Relaxed structures: PbTl2OsO6

In PbTl2OsO6, one Tl atom in 6 was replaced by Zn or Zr. All runs used one cell of 30 atoms, in which the atoms and the lattice relaxed.

PbTl2OsO6 (R-3), relaxed in PBEsol (VASP) (doubtful):
{"group": "R-3", "cell": {"a": 6.129, "c": 13.72}, "sites": [["O", "18f", 0.0398, 0.7716, 0.58], ["Os", "3b", 0, 0, 0.5], ["Pb", "3a", 0, 0, 0], ["Tl", "6c", 0, 0, 0.2525]]}

PbTl2OsO6 (R-3), relaxed in vdW-DF2 (VASP):
{"group": "R-3", "cell": {"a": 6.343, "c": 14.805}, "sites": [["O", "18f", 0.0601, 0.5992, 0.2417], ["Os", "3b", 0, 0, 0.5], ["Pb", "3a", 0, 0, 0], ["Tl", "6c", 0, 0, 0.2523]]}

PbTl2OsO6 (R-3), relaxed in r2SCAN (VASP):
{"group": "R-3", "cell": {"a": 6.187, "c": 13.912}, "sites": [["O", "18f", 0.0509, 0.7826, 0.5786], ["Os", "3b", 0, 0, 0.5], ["Pb", "3a", 0, 0, 0], ["Tl", "6c", 0, 0, 0.2524]]}

PbTl2OsO6 (R-3), relaxed in HSE06 (VASP):
{"group": "R-3", "cell": {"a": 6.202, "c": 14.055}, "sites": [["O", "18f", 0.059, 0.268, 0.5772], ["Os", "3b", 0, 0, 0.5], ["Pb", "3a", 0, 0, 0], ["Tl", "6c", 0, 0, 0.2539]]}

Zn substituting for Tl in PbTl2OsO6 (R-3), 1 in 6, relaxed in PBEsol (VASP) (doubtful):
30
Lattice="-5.9432 0 0 -2.9716 5.147 0 0 0 -14.2487" pbc="T T T"
Pb 0 0 -13.834
Tl -2.972 1.716 -13.042
O -5.178 2.158 -13.036
O -7.428 3.405 -13.036
O -5.223 4.73 -13.036
Os -5.943 3.431 -11.818
O -6.561 1.92 -10.866
O -4.325 3.652 -10.866
O -6.943 4.723 -10.866
Zn 0 0 -10.176
Pb -2.972 1.716 -9.624
O -1.482 0.225 -8.551
O -5.007 1.171 -8.551
O -2.425 3.751 -8.551
Tl -5.943 3.431 -8.162
Os 0 0 -7.282
O -6.462 1.498 -6.348
O -4.01 3.949 -6.348
O -7.358 4.847 -6.348
Tl -2.972 1.716 -5.691
Pb -5.943 3.431 -4.608
O -2.509 0.259 -3.397
O -4.464 2.043 -3.397
O -1.941 2.844 -3.397
Tl 0 0 -3.084
Os -2.972 1.716 -2.259
O -4.06 0.585 -1.208
O -1.448 1.338 -1.208
O -3.406 3.224 -1.208
Tl -5.943 3.431 -1.055

Zn substituting for Tl in PbTl2OsO6 (R-3), 1 in 6, relaxed in vdW-DF2 (VASP):
30
Lattice="-6.2009 0 0 -3.1005 5.3702 0 0 0 -14.9786" pbc="T T T"
Pb 0 0 -14.603
Tl -3.1 1.79 -13.716
O -5.522 2.21 -13.603
O -7.727 3.677 -13.603
O -5.354 4.853 -13.603
Os -6.201 3.58 -12.391
O -6.817 2.074 -11.361
O -4.588 3.8 -11.361
O -7.197 4.867 -11.361
Zn 0 0 -10.601
Pb -3.1 1.79 -10.055
O -1.478 0.369 -8.941
O -5.143 1.095 -8.941
O -2.681 3.906 -8.941
Tl -6.201 3.58 -8.69
Os 0 0 -7.613
O -6.638 1.537 -6.673
O -4.213 4.223 -6.673
O -7.752 4.98 -6.673
Tl -3.1 1.79 -6.063
Pb -6.201 3.58 -4.82
O -2.723 0.274 -3.611
O -4.602 2.221 -3.611
O -1.977 2.875 -3.611
Tl 0 0 -3.411
Os -3.1 1.79 -2.433
O -4.26 0.713 -1.378
O -1.588 1.325 -1.378
O -3.454 3.333 -1.378
Tl -6.201 3.58 -1.071

Zn substituting for Tl in PbTl2OsO6 (R-3), 1 in 6, relaxed in r2SCAN (VASP):
30
Lattice="-5.979 0 0 -2.9895 5.178 0 0 0 -14.3902" pbc="T T T"
Pb 0 0 -13.955
Tl -2.99 1.726 -13.215
O -5.199 2.187 -13.153
O -7.464 3.409 -13.153
O -5.274 4.76 -13.153
Os -5.979 3.452 -11.932
O -6.54 1.931 -10.977
O -4.382 3.727 -10.977
O -7.016 4.698 -10.977
Zn 0 0 -10.239
Pb -2.99 1.726 -9.728
O -1.463 0.309 -8.623
O -4.979 1.112 -8.623
O -2.526 3.756 -8.623
Tl -5.979 3.452 -8.301
Os 0 0 -7.344
O -6.438 1.504 -6.419
O -4.063 4.029 -6.419
O -7.437 4.823 -6.419
Tl -2.99 1.726 -5.782
Pb -5.979 3.452 -4.639
O -2.594 0.252 -3.409
O -4.463 2.12 -3.409
O -1.911 2.805 -3.409
Tl 0 0 -3.164
Os -2.99 1.726 -2.277
O -4.117 0.652 -1.223
O -1.496 1.287 -1.223
O -3.356 3.239 -1.223
Tl -5.979 3.452 -1.064

Zr substituting for Tl in PbTl2OsO6 (R-3), 1 in 6, spin-polarized, relaxed in PBEsol (VASP) (doubtful):
30
Lattice="-5.9972 0 0 -2.9986 5.1937 0 0 0 -14.3846" pbc="T T T"
Pb 0 0 -14.05
Tl -2.999 1.731 -13.349
O -5.214 2.188 -13.176
O -7.493 3.421 -13.176
O -5.285 4.778 -13.176
Os -5.997 3.462 -12.021
O -6.478 1.859 -10.971
O -4.369 3.848 -10.971
O -7.145 4.68 -10.971
Zr 0 0 -10.217
Pb -2.999 1.731 -9.718
O -1.437 0.359 -8.607
O -4.967 1.065 -8.607
O -2.591 3.77 -8.607
Tl -5.997 3.462 -8.254
Os 0 0 -7.247
O -6.438 1.528 -6.361
O -4.101 4.048 -6.361
O -7.452 4.812 -6.361
Tl -2.999 1.731 -5.692
Pb -5.997 3.462 -4.593
O -2.54 0.267 -3.43
O -4.496 2.066 -3.43
O -1.96 2.861 -3.43
Tl 0 0 -3.144
Os -2.999 1.731 -2.296
O -4.091 0.605 -1.226
O -1.477 1.349 -1.226
O -3.428 3.24 -1.226
Tl -5.997 3.462 -1.069
